Relaxed point defects in Si7C7H4 (Amm2)

Each is one defect in a periodic cell, named by the atoms that it adds and removes. Nearby atoms may have rearranged, and its site needn't be the most stable one. Unless it was free, the lattice is the bulk crystal's, which may come from another functional.

One C vacancy (C41H24Si42, charge -1, atomic moments summing to 0.4 μB), loosely relaxed in r2SCAN+rVV10:
107
Lattice="-9.2581 0 0 -3.086 0 -8.7399 0 -13.1888 2.185" pbc="T T T"
C -10.8 -3.072 -7.665
C -7.714 -3.067 -7.664
C -4.628 -3.069 -7.664
C -10.798 -0.004 -7.664
H -10.806 -5.823 -7.398
H -7.716 -5.817 -7.405
H -4.625 -5.82 -7.399
H -9.26 -7.71 -7.062
H -6.175 -7.683 -7.098
H -3.085 -7.722 -7.051
Si -9.256 -10.109 -6.565
Si -6.17 -10.087 -6.586
Si -3.086 -10.12 -6.567
Si -10.802 -4.587 -6.558
Si -7.714 -4.587 -6.559
Si -4.627 -4.585 -6.558
Si -10.802 -1.526 -6.566
Si -7.712 -1.522 -6.567
Si -4.626 -1.523 -6.568
C -7.711 -13.181 -5.481
C -4.63 -13.187 -5.481
C -10.799 -10.135 -5.495
C -7.709 -10.102 -5.485
C -4.634 -10.124 -5.502
C -9.259 -4.567 -5.509
C -6.17 -4.566 -5.508
C -3.086 -4.556 -5.508
C -9.255 -1.532 -5.477
C -6.17 -1.532 -5.477
C -3.084 -1.516 -5.475
H -7.713 -7.354 -5.229
H -9.26 -5.479 -4.889
H -6.169 -5.478 -4.889
H -3.087 -5.467 -4.885
H -11.21 -7.45 -4.804
H -4.215 -7.443 -4.793
Si -10.816 -11.652 -4.371
Si -7.711 -11.64 -4.383
Si -4.615 -11.647 -4.375
Si -7.713 -8.585 -4.378
Si -9.257 -3.064 -4.379
Si -6.169 -3.064 -4.379
Si -3.085 -3.051 -4.38
Si -10.879 -8.78 -4.21
Si -4.549 -8.777 -4.208
C -9.254 -11.646 -3.294
C -6.171 -11.646 -3.294
C -3.087 -11.602 -3.288
C -9.238 -8.625 -3.309
C -6.189 -8.624 -3.307
C -7.714 -3.072 -3.295
C -4.628 -3.067 -3.295
C -1.542 -3.067 -3.295
C -7.712 0.001 -3.293
H -7.715 -5.82 -3.033
H -4.623 -5.819 -3.034
H -1.55 -5.819 -3.036
H -9.281 -7.714 -2.693
H -6.147 -7.714 -2.691
Si -3.087 -9.817 -2.282
Si -9.258 -13.176 -2.2
Si -6.168 -13.176 -2.201
Si -3.086 -13.133 -2.207
Si -9.252 -10.118 -2.173
Si -6.174 -10.118 -2.173
Si -7.714 -4.588 -2.186
Si -4.626 -4.588 -2.189
Si -1.545 -4.588 -2.19
Si -7.713 -1.528 -2.196
Si -4.626 -1.52 -2.201
Si -1.543 -1.52 -2.202
H -3.087 -8.301 -1.838
C -4.628 -13.18 -1.112
C -1.542 -13.179 -1.113
C -7.714 -10.124 -1.095
C -4.643 -10.104 -1.12
C -1.527 -10.102 -1.12
C -9.259 -4.564 -1.14
C -6.171 -4.563 -1.139
C -3.085 -4.561 -1.137
C -9.257 -1.532 -1.108
C -6.169 -1.53 -1.107
C -3.085 -1.525 -1.109
H -7.717 -7.377 -0.846
H -4.769 -7.306 -0.812
H -1.402 -7.306 -0.811
H -9.262 -5.479 -0.525
H -6.168 -5.477 -0.524
H -3.085 -5.48 -0.529
Si -7.713 -11.651 -0.002
Si -4.624 -11.626 -0.032
Si -1.545 -11.625 -0.032
Si -7.715 -8.605 0.011
Si -4.636 -8.574 -0.041
Si -1.532 -8.575 -0.039
Si -9.257 -3.064 -0.011
Si -6.17 -3.063 -0.011
Si -3.084 -3.06 -0.011
C -3.085 -8.587 1.012
C -9.26 -11.657 1.075
C -6.163 -11.651 1.08
C -3.086 -11.638 1.066
C -9.258 -8.625 1.057
C -6.17 -8.619 1.054
Si -9.258 -13.18 2.172
Si -6.17 -13.177 2.171
Si -3.083 -13.168 2.164

One interstitial Si atom (C42H24Si43, charge +2), loosely relaxed in r2SCAN+rVV10:
109
Lattice="-9.2581 0 0 -3.086 0 -8.7399 0 -13.1888 2.185" pbc="T T T"
Si -12.34 -0.008 -8.737
C -4.627 -0.012 -7.65
C -10.8 -3.092 -7.635
C -7.718 -3.067 -7.64
C -4.626 -3.071 -7.642
C -10.798 -0.025 -7.648
C -7.714 -0.004 -7.647
H -10.804 -5.851 -7.393
H -7.685 -5.811 -7.413
H -4.661 -5.817 -7.412
H -6.175 -7.705 -7.062
H -9.259 -7.738 -7.032
H -3.079 -7.738 -7.031
Si -9.255 -10.156 -6.559
Si -3.077 -10.158 -6.556
Si -6.179 -10.128 -6.574
Si -6.172 -13.162 -6.547
Si -10.799 -4.621 -6.543
Si -7.712 -4.594 -6.533
Si -4.634 -4.597 -6.537
Si -10.799 -1.545 -6.543
Si -7.719 -1.523 -6.535
Si -4.623 -1.528 -6.537
C -10.787 -10.175 -5.494
C -4.642 -10.152 -5.506
C -7.712 -10.122 -5.483
C -9.259 -4.592 -5.489
C -6.17 -4.58 -5.483
C -3.088 -4.592 -5.492
C -3.082 -1.557 -5.454
C -6.169 -1.546 -5.454
C -9.26 -1.55 -5.45
H -10.818 -7.403 -5.241
H -7.716 -7.364 -5.229
H -4.612 -7.385 -5.231
H -9.239 -5.512 -4.88
H -6.181 -5.502 -4.876
H -3.098 -5.518 -4.893
Si -10.795 -11.682 -4.368
Si -7.713 -11.653 -4.37
Si -4.632 -11.667 -4.373
Si -10.78 -8.659 -4.425
Si -7.715 -8.599 -4.383
Si -4.648 -8.647 -4.423
Si -9.245 -3.086 -4.368
Si -6.183 -3.079 -4.365
Si -3.085 -3.087 -4.376
Si -9.252 -0.002 -4.369
Si -6.174 0 -4.371
Si -3.084 -0.014 -4.372
C -3.085 -8.759 -3.433
C -9.254 -11.663 -3.281
C -6.171 -11.66 -3.283
C -3.085 -11.686 -3.285
C -9.264 -8.63 -3.337
C -6.166 -8.627 -3.337
C -7.715 -3.092 -3.268
C -4.62 -3.072 -3.272
C -1.552 -3.075 -3.272
C -7.712 -0.015 -3.281
C -4.628 -0.008 -3.29
C -1.541 -0.005 -3.286
H -7.715 -5.853 -3.008
H -3.075 -7.807 -2.879
H -4.371 -5.84 -2.832
H -1.805 -5.837 -2.835
H -9.27 -7.712 -2.726
H -6.165 -7.711 -2.723
Si -3.084 -10.159 -2.194
Si -9.251 -10.122 -2.195
Si -6.177 -10.12 -2.196
Si -7.715 -4.613 -2.18
Si -7.714 -1.538 -2.18
Si -4.634 -1.506 -2.174
Si -1.536 -1.506 -2.174
Si -4.674 -4.467 -2.095
Si -1.5 -4.468 -2.095
Si -3.088 -6.469 -1.65
C -7.714 -10.118 -1.104
C -4.628 -10.114 -1.112
C -1.543 -10.115 -1.11
C -9.241 -4.591 -1.095
C -6.19 -4.59 -1.094
C -9.256 -1.55 -1.09
C -6.17 -1.549 -1.09
C -3.085 -1.51 -1.095
C -3.088 -4.553 -1.029
H -7.72 -7.367 -0.827
H -4.785 -7.366 -0.806
H -1.383 -7.369 -0.804
H -9.254 -5.499 -0.473
H -6.177 -5.498 -0.472
Si -7.713 -11.664 -0.007
Si -4.63 -11.664 -0.009
Si -1.541 -11.661 -0.004
Si -7.715 -8.609 0.012
Si -4.666 -8.647 0.036
Si -1.504 -8.648 0.039
H -3.094 -5.067 -0.044
Si -9.245 -3.059 0.027
Si -6.182 -3.058 0.028
Si -6.172 -0.006 0.001
Si -3.086 -2.942 0.072
C -3.086 -8.594 1.026
C -9.256 -11.676 1.079
C -6.166 -11.675 1.076
C -3.089 -11.653 1.072
C -9.241 -8.644 1.082
C -6.186 -8.642 1.078

One interstitial Si atom (C42H24Si43, charge +4), loosely relaxed in r2SCAN+rVV10:
109
Lattice="-9.2581 0 0 -3.086 0 -8.7399 0 -13.1888 2.185" pbc="T T T"
C -10.801 -3.096 -7.651
C -10.798 -0.009 -7.656
C -7.715 0 -7.651
C -4.624 -0.003 -7.654
C -7.721 -3.078 -7.647
C -4.625 -3.078 -7.65
H -10.807 -5.852 -7.412
H -7.68 -5.815 -7.428
H -4.668 -5.817 -7.429
H -9.221 -7.682 -7.061
H -3.112 -7.679 -7.059
H -6.181 -7.713 -7.018
Si -9.247 -10.131 -6.578
Si -3.081 -10.13 -6.577
Si -10.799 -4.627 -6.555
Si -10.798 -1.541 -6.553
Si -6.17 -13.176 -6.543
Si -6.175 -10.162 -6.534
Si -7.715 -4.605 -6.534
Si -4.635 -4.604 -6.54
Si -7.72 -1.527 -6.539
Si -4.623 -1.528 -6.542
C -10.791 -10.113 -5.516
C -7.718 -10.103 -5.486
C -4.625 -10.121 -5.5
C -9.263 -4.6 -5.497
C -6.171 -4.588 -5.489
C -3.087 -4.597 -5.502
C -9.263 -1.552 -5.456
C -3.082 -1.555 -5.46
C -6.168 -1.547 -5.459
H -10.824 -7.347 -5.229
H -7.714 -7.349 -5.242
H -4.606 -7.349 -5.231
H -9.246 -5.517 -4.882
H -6.183 -5.507 -4.877
H -3.095 -5.522 -4.902
Si -10.792 -11.662 -4.387
Si -7.716 -11.652 -4.373
Si -4.628 -11.66 -4.376
Si -10.763 -8.608 -4.43
Si -7.714 -8.574 -4.384
Si -4.656 -8.602 -4.416
Si -9.241 -3.095 -4.379
Si -6.191 -3.087 -4.375
Si -3.085 -3.093 -4.39
Si -9.251 -0.001 -4.38
Si -6.177 0.001 -4.382
Si -3.081 -0.009 -4.386
C -3.078 -8.703 -3.409
C -3.079 -11.659 -3.296
C -9.258 -11.646 -3.289
C -6.168 -11.646 -3.289
C -9.262 -8.604 -3.332
C -6.166 -8.602 -3.33
C -7.717 -3.096 -3.273
C -4.62 -3.097 -3.277
C -1.554 -3.102 -3.276
C -7.713 -0.003 -3.291
C -4.624 -0.006 -3.3
C -1.541 -0.004 -3.296
H -7.717 -5.866 -3.03
H -2.999 -7.697 -2.917
H -4.261 -5.907 -2.828
H -1.92 -5.9 -2.828
H -9.253 -7.688 -2.714
H -6.187 -7.688 -2.71
Si -9.24 -10.108 -2.208
Si -6.186 -10.109 -2.209
Si -3.08 -10.145 -2.205
Si -7.717 -4.627 -2.201
Si -7.715 -1.536 -2.192
Si -4.635 -1.51 -2.176
Si -1.533 -1.511 -2.175
Si -4.68 -4.442 -2.066
Si -1.497 -4.448 -2.065
Si -3.095 -6.416 -1.713
C -7.713 -10.1 -1.11
C -4.624 -10.099 -1.123
C -1.544 -10.096 -1.119
C -9.24 -4.62 -1.102
C -6.194 -4.619 -1.103
C -9.256 -1.544 -1.098
C -6.171 -1.543 -1.1
C -3.085 -1.531 -1.1
H -4.248 -7.215 -0.977
H -1.939 -7.204 -0.963
C -3.092 -4.638 -1.018
H -7.715 -7.332 -0.893
H -9.248 -5.503 -0.444
H -6.185 -5.501 -0.444
Si -7.712 -11.654 -0.019
Si -4.629 -11.682 -0.003
Si -1.537 -11.679 0.002
Si -7.714 -8.561 -0.046
H -3.099 -5.096 -0.001
Si -9.246 -3.053 0.019
Si -6.183 -3.052 0.019
Si -9.252 0 -0.002
Si -6.172 0 -0.003
Si -4.624 -8.74 0.085
Si -1.547 -8.738 0.091
Si -3.087 -2.942 0.092
C -9.256 -8.561 1.023
C -6.17 -8.564 1.02
C -9.254 -11.652 1.072
C -6.166 -11.653 1.07
C -3.086 -11.655 1.075
C -3.087 -8.593 1.062

One interstitial Si atom (C42H24Si43, charge -2), relaxed in r2SCAN+rVV10:
109
Lattice="-9.2581 0 0 -3.086 0 -8.7399 0 -13.1888 2.185" pbc="T T T"
C -10.783 -2.997 -7.625
C -7.704 -2.995 -7.625
C -4.626 -2.997 -7.63
H -10.789 -5.755 -7.405
H -7.684 -5.75 -7.399
H -4.621 -5.755 -7.389
H -9.261 -7.69 -7.053
H -6.202 -7.707 -7.011
H -3.081 -7.702 -7.025
Si -10.79 -4.525 -6.556
Si -4.622 -4.518 -6.552
Si -9.258 -13.155 -6.529
Si -6.172 -13.147 -6.532
Si -3.082 -13.147 -6.527
Si -9.28 -10.106 -6.516
Si -6.189 -10.121 -6.526
Si -3.069 -10.114 -6.499
Si -7.699 -4.519 -6.55
Si -10.789 -1.485 -6.528
Si -7.71 -1.48 -6.529
Si -4.622 -1.482 -6.531
H -10.805 -7.655 -5.648
C -7.722 -10.11 -5.457
C -4.646 -10.111 -5.461
C -9.243 -4.496 -5.516
C -6.161 -4.516 -5.488
C -3.08 -4.488 -5.523
C -10.797 -13.157 -5.442
C -7.711 -13.145 -5.445
C -4.629 -13.147 -5.445
C -10.8 -10.121 -5.417
C -9.243 -1.479 -5.438
C -6.165 -1.49 -5.435
C -3.08 -1.484 -5.442
H -7.717 -7.36 -5.204
H -4.66 -7.366 -5.208
H -9.236 -5.409 -4.891
H -6.161 -5.432 -4.875
H -3.093 -5.405 -4.901
Si -7.714 -8.6 -4.364
Si -4.653 -8.605 -4.368
Si -10.811 -8.46 -4.391
Si -10.8 -11.632 -4.346
Si -7.727 -11.624 -4.346
Si -4.632 -11.627 -4.347
Si -9.251 -3.016 -4.341
Si -6.161 -3.031 -4.336
Si -3.069 -3.017 -4.341
Si -1.595 -6.232 -3.352
C -9.264 -11.64 -3.251
C -6.178 -11.622 -3.257
C -3.09 -11.645 -3.258
C -3.133 -8.667 -3.34
C -9.231 -8.645 -3.33
C -6.181 -8.599 -3.304
C -7.707 -3.04 -3.259
C -4.613 -3.04 -3.262
C -1.53 -2.925 -3.276
H -7.687 -5.786 -2.959
H -4.623 -5.787 -2.962
H -9.141 -7.765 -2.677
H -3.217 -7.793 -2.681
H -6.179 -7.673 -2.708
Si -9.257 -13.152 -2.154
Si -6.172 -13.154 -2.156
Si -3.083 -13.156 -2.158
Si -9.264 -10.104 -2.172
Si -6.181 -10.088 -2.16
Si -3.092 -10.113 -2.177
Si -1.519 -4.413 -2.161
Si -7.711 -1.496 -2.166
Si -4.619 -1.497 -2.171
Si -1.536 -1.445 -2.172
Si -7.714 -4.542 -2.132
Si -4.599 -4.543 -2.137
H -1.613 -6.833 -1.996
C -7.712 -13.152 -1.071
C -4.629 -13.153 -1.076
C -1.541 -13.111 -1.075
C -7.724 -10.086 -1.078
C -4.633 -10.089 -1.083
C -1.552 -10.05 -1.083
C -9.242 -4.457 -1.066
C -6.155 -4.509 -1.087
C -3.07 -4.456 -1.073
C -9.252 -1.471 -1.073
C -6.163 -1.491 -1.079
C -3.08 -1.469 -1.079
H -7.762 -7.346 -0.799
H -4.616 -7.347 -0.802
H -1.553 -7.27 -0.543
H -9.311 -5.388 -0.482
H -6.155 -5.419 -0.466
H -3.007 -5.383 -0.484
Si -7.719 -11.623 0.021
Si -4.634 -11.625 0.016
Si -1.544 -11.596 0.015
Si -7.733 -8.584 0.042
Si -4.632 -8.588 0.035
Si -6.16 -3.008 0.039
Si -3.08 -2.981 0.043
Si -1.552 -8.586 0.102
Si -9.244 -2.984 0.053
C -9.261 -11.619 1.11
C -6.174 -11.626 1.107
C -3.091 -11.624 1.099
C -9.254 -8.625 1.117
C -6.178 -8.603 1.074
C -3.112 -8.621 1.115

One interstitial Si atom (C42H24Si43, charge +3, atomic moments summing to 0.6 μB), loosely relaxed in r2SCAN+rVV10:
109
Lattice="-9.2581 0 0 -3.086 0 -8.7399 0 -13.1888 2.185" pbc="T T T"
Si -9.258 -0.004 -8.738
C -10.799 -0.018 -7.652
C -4.625 -0.015 -7.651
C -10.799 -3.095 -7.637
C -7.719 -3.084 -7.641
C -4.623 -3.086 -7.644
C -7.715 -0.008 -7.645
H -10.804 -5.85 -7.397
H -7.679 -5.821 -7.406
H -4.663 -5.824 -7.407
H -9.239 -7.697 -7.055
H -3.102 -7.697 -7.053
H -6.182 -7.731 -7.017
Si -9.248 -10.138 -6.573
Si -3.085 -10.139 -6.574
Si -6.172 -13.184 -6.542
Si -6.18 -10.165 -6.538
Si -10.798 -4.624 -6.541
Si -7.712 -4.605 -6.522
Si -4.632 -4.606 -6.528
Si -10.798 -1.546 -6.546
Si -7.717 -1.532 -6.535
Si -4.624 -1.535 -6.538
C -10.792 -10.134 -5.513
C -7.72 -10.118 -5.476
C -4.632 -10.145 -5.498
C -9.26 -4.6 -5.484
C -6.168 -4.589 -5.476
C -3.085 -4.601 -5.488
C -9.261 -1.555 -5.452
C -6.167 -1.551 -5.453
C -3.081 -1.561 -5.456
H -10.834 -7.372 -5.22
H -7.719 -7.363 -5.229
H -4.603 -7.378 -5.222
H -9.243 -5.517 -4.871
H -6.178 -5.509 -4.865
H -3.092 -5.527 -4.89
Si -10.794 -11.671 -4.382
Si -7.718 -11.658 -4.366
Si -4.629 -11.672 -4.372
Si -10.776 -8.635 -4.421
Si -7.717 -8.592 -4.375
Si -4.652 -8.636 -4.412
Si -9.242 -3.092 -4.368
Si -6.184 -3.085 -4.363
Si -3.084 -3.093 -4.376
Si -9.252 -0.005 -4.373
Si -6.175 -0.004 -4.373
Si -3.082 -0.018 -4.377
C -3.084 -8.747 -3.414
C -9.261 -11.657 -3.282
C -6.17 -11.657 -3.283
C -3.081 -11.679 -3.291
C -9.267 -8.619 -3.328
C -6.167 -8.619 -3.327
C -7.715 -3.097 -3.267
C -4.618 -3.085 -3.267
C -1.551 -3.09 -3.268
C -7.713 -0.01 -3.284
C -4.625 -0.009 -3.291
C -1.542 -0.008 -3.289
H -7.714 -5.859 -3.012
H -3.052 -7.749 -2.906
H -4.361 -5.864 -2.835
H -1.813 -5.862 -2.837
H -9.267 -7.701 -2.715
H -6.174 -7.701 -2.714
Si -3.084 -10.163 -2.197
Si -9.248 -10.119 -2.197
Si -6.183 -10.119 -2.197
Si -7.714 -4.619 -2.182
Si -7.713 -1.539 -2.183
Si -4.635 -1.513 -2.173
Si -1.533 -1.515 -2.174
Si -4.686 -4.469 -2.086
Si -1.486 -4.474 -2.087
Si -3.091 -6.45 -1.711
C -7.716 -10.108 -1.102
C -4.625 -10.109 -1.112
C -1.548 -10.106 -1.109
C -9.235 -4.604 -1.09
C -6.193 -4.603 -1.089
C -9.256 -1.549 -1.092
C -6.17 -1.548 -1.09
C -3.084 -1.538 -1.095
C -3.087 -4.642 -1.025
H -7.721 -7.349 -0.876
H -4.349 -7.293 -0.864
H -1.829 -7.292 -0.856
H -9.245 -5.503 -0.455
H -6.181 -5.502 -0.454
Si -7.713 -11.66 -0.011
Si -4.63 -11.678 -0.001
Si -1.542 -11.674 0.001
Si -7.716 -8.577 -0.025
H -3.093 -5.111 -0.014
Si -9.241 -3.059 0.026
Si -6.184 -3.058 0.028
Si -9.253 -0.005 0
Si -4.62 -8.696 0.066
Si -1.555 -8.693 0.07
Si -3.085 -2.961 0.085
C -9.259 -8.587 1.038
C -6.172 -8.586 1.036
C -9.257 -11.663 1.075
C -6.167 -11.663 1.075
C -3.088 -11.668 1.08
C -3.089 -8.628 1.084

One interstitial Si atom (C42H24Si43, charge +1, atomic moments summing to 0.4 μB), loosely relaxed in r2SCAN+rVV10:
109
Lattice="-9.2581 0 0 -3.086 0 -8.7399 0 -13.1888 2.185" pbc="T T T"
Si -9.264 -0.007 -8.732
Si -3.088 -0.008 -8.736
C -10.799 -3.072 -7.621
C -7.705 -3.066 -7.643
C -4.626 -3.075 -7.638
C -10.805 -0.025 -7.644
C -7.719 -0.003 -7.644
C -4.633 -0.014 -7.647
H -10.793 -5.828 -7.396
H -7.676 -5.81 -7.402
H -4.642 -5.826 -7.386
H -6.208 -7.701 -7.07
H -9.275 -7.753 -7.021
H -3.109 -7.737 -7.039
Si -3.095 -10.155 -6.556
Si -6.194 -10.124 -6.574
Si -6.176 -13.167 -6.545
Si -9.269 -10.17 -6.543
Si -10.793 -4.606 -6.538
Si -7.701 -4.589 -6.535
Si -4.626 -4.597 -6.53
Si -10.802 -1.541 -6.533
Si -7.714 -1.524 -6.537
Si -4.628 -1.533 -6.536
C -10.803 -10.188 -5.488
C -4.655 -10.151 -5.499
C -7.722 -10.126 -5.471
C -9.247 -4.581 -5.495
C -6.163 -4.578 -5.474
C -3.081 -4.591 -5.487
C -9.255 -1.541 -5.453
C -6.171 -1.543 -5.451
C -3.087 -1.562 -5.449
H -10.843 -7.423 -5.227
H -7.723 -7.373 -5.214
H -4.601 -7.393 -5.202
H -9.231 -5.493 -4.879
H -6.178 -5.495 -4.862
H -3.081 -5.512 -4.882
Si -10.809 -11.688 -4.361
Si -7.721 -11.656 -4.363
Si -4.642 -11.672 -4.368
Si -10.79 -8.678 -4.413
Si -4.645 -8.656 -4.399
Si -7.722 -8.607 -4.368
Si -9.245 -3.076 -4.37
Si -6.181 -3.071 -4.358
Si -3.074 -3.09 -4.362
Si -9.258 -0.004 -4.365
Si -6.179 -0.003 -4.366
Si -3.092 -0.027 -4.366
C -3.082 -8.804 -3.419
C -9.264 -11.666 -3.276
C -6.18 -11.664 -3.277
C -3.098 -11.707 -3.279
C -9.272 -8.637 -3.328
C -6.171 -8.631 -3.323
C -7.713 -3.09 -3.266
C -4.623 -3.054 -3.268
C -1.538 -3.061 -3.278
C -7.718 -0.012 -3.276
C -4.635 -0.008 -3.282
C -1.546 -0.007 -3.282
H -10.482 -5.735 -3.052
H -7.686 -5.843 -2.959
H -4.407 -5.725 -2.963
H -2.986 -7.887 -2.824
H -9.295 -7.716 -2.724
H -6.165 -7.716 -2.708
Si -3.094 -10.186 -2.185
Si -9.264 -10.127 -2.185
Si -6.184 -10.127 -2.185
Si -1.43 -4.536 -2.176
Si -7.718 -1.537 -2.176
Si -4.637 -1.5 -2.169
Si -1.535 -1.518 -2.176
Si -7.71 -4.59 -2.148
Si -4.679 -4.416 -2.063
Si -3.325 -6.382 -1.835
C -7.725 -10.121 -1.096
C -4.64 -10.138 -1.104
C -1.555 -10.127 -1.103
C -9.223 -4.557 -1.064
C -6.186 -4.555 -1.064
C -3.029 -4.531 -1.086
C -9.256 -1.543 -1.085
C -6.174 -1.542 -1.084
C -3.087 -1.503 -1.098
H -7.719 -7.375 -0.801
H -4.929 -7.442 -0.803
H -1.432 -7.383 -0.834
H -9.242 -5.484 -0.472
H -6.162 -5.474 -0.461
H -2.977 -5.144 -0.162
Si -7.721 -11.665 0
Si -4.639 -11.669 -0.002
Si -1.549 -11.663 -0.001
Si -4.706 -8.663 0.041
Si -7.735 -8.618 0.033
Si -1.543 -8.627 0.018
Si -9.244 -3.053 0.035
Si -6.183 -3.039 0.047
Si -3.074 -2.96 0.044
C -3.119 -8.597 1.028
C -9.265 -11.676 1.083
C -6.175 -11.681 1.083
C -3.096 -11.656 1.079
C -6.216 -8.669 1.108
C -9.276 -8.646 1.079

One interstitial Si atom (C42H24Si43, charge -1, atomic moments summing to 0.3 μB), loosely relaxed in r2SCAN+rVV10:
109
Lattice="-9.2581 0 0 -3.086 0 -8.7399 0 -13.1888 2.185" pbc="T T T"
C -10.791 -3.008 -7.626
C -7.71 -3.001 -7.626
C -4.629 -3.002 -7.63
H -10.797 -5.762 -7.391
H -7.701 -5.754 -7.389
H -4.626 -5.757 -7.383
H -9.255 -7.687 -7.052
H -6.197 -7.701 -7.011
H -3.076 -7.702 -7.021
Si -9.257 -13.152 -6.537
Si -6.171 -13.141 -6.539
Si -3.081 -13.144 -6.534
Si -9.273 -10.1 -6.522
Si -6.183 -10.114 -6.53
Si -3.064 -10.111 -6.503
Si -10.796 -4.531 -6.542
Si -7.705 -4.524 -6.539
Si -4.627 -4.523 -6.541
Si -10.793 -1.488 -6.527
Si -7.713 -1.481 -6.527
Si -4.626 -1.482 -6.528
H -10.8 -7.657 -5.642
C -7.716 -10.109 -5.459
C -4.641 -10.111 -5.463
C -9.247 -4.497 -5.506
C -6.166 -4.521 -5.482
C -3.087 -4.493 -5.509
C -10.797 -13.16 -5.445
C -7.712 -13.146 -5.447
C -4.629 -13.146 -5.447
C -10.794 -10.127 -5.421
C -9.249 -1.48 -5.442
C -6.169 -1.491 -5.438
C -3.084 -1.484 -5.446
H -7.71 -7.358 -5.207
H -4.65 -7.361 -5.21
H -9.236 -5.415 -4.889
H -6.165 -5.439 -4.873
H -3.101 -5.414 -4.895
Si -7.708 -8.596 -4.365
Si -4.648 -8.601 -4.37
Si -10.803 -8.472 -4.394
Si -10.796 -11.632 -4.344
Si -7.721 -11.621 -4.344
Si -4.629 -11.623 -4.345
Si -9.255 -3.012 -4.348
Si -6.166 -3.031 -4.342
Si -3.076 -3.013 -4.349
C -9.258 -11.639 -3.253
C -6.174 -11.619 -3.257
C -3.085 -11.641 -3.26
C -3.129 -8.659 -3.343
C -9.226 -8.646 -3.333
C -6.176 -8.594 -3.306
Si -1.575 -6.254 -3.336
C -7.712 -3.036 -3.26
C -4.62 -3.036 -3.262
C -1.536 -2.925 -3.276
H -7.711 -5.784 -2.962
H -4.619 -5.784 -2.962
H -9.137 -7.772 -2.672
H -3.22 -7.789 -2.678
H -6.176 -7.668 -2.708
Si -6.171 -13.15 -2.163
Si -3.083 -13.15 -2.164
Si -9.257 -13.149 -2.16
Si -9.259 -10.098 -2.178
Si -6.175 -10.081 -2.164
Si -3.087 -10.103 -2.183
Si -1.536 -4.41 -2.151
Si -7.713 -1.495 -2.162
Si -4.624 -1.494 -2.166
Si -1.539 -1.444 -2.166
Si -7.72 -4.542 -2.132
Si -4.61 -4.541 -2.133
H -1.613 -6.844 -1.981
C -7.712 -13.152 -1.073
C -4.628 -13.153 -1.078
C -1.541 -13.112 -1.076
C -7.719 -10.083 -1.08
C -4.627 -10.085 -1.086
C -1.546 -10.048 -1.085
C -9.25 -4.465 -1.075
C -6.165 -4.518 -1.09
C -3.083 -4.46 -1.074
C -9.254 -1.474 -1.074
C -6.167 -1.493 -1.078
C -3.083 -1.471 -1.078
H -7.753 -7.342 -0.798
H -4.609 -7.342 -0.802
H -1.534 -7.263 -0.531
H -9.315 -5.397 -0.492
H -6.164 -5.429 -0.471
H -3.015 -5.39 -0.49
Si -7.716 -11.619 0.021
Si -4.631 -11.62 0.016
Si -1.541 -11.592 0.016
Si -7.727 -8.58 0.044
Si -4.626 -8.582 0.036
Si -9.249 -2.993 0.041
Si -6.165 -3.016 0.03
Si -3.085 -2.987 0.037
Si -1.543 -8.582 0.106
C -9.257 -11.618 1.107
C -6.171 -11.625 1.104
C -3.087 -11.62 1.097
C -9.246 -8.623 1.119
C -6.171 -8.599 1.074
C -3.106 -8.616 1.114
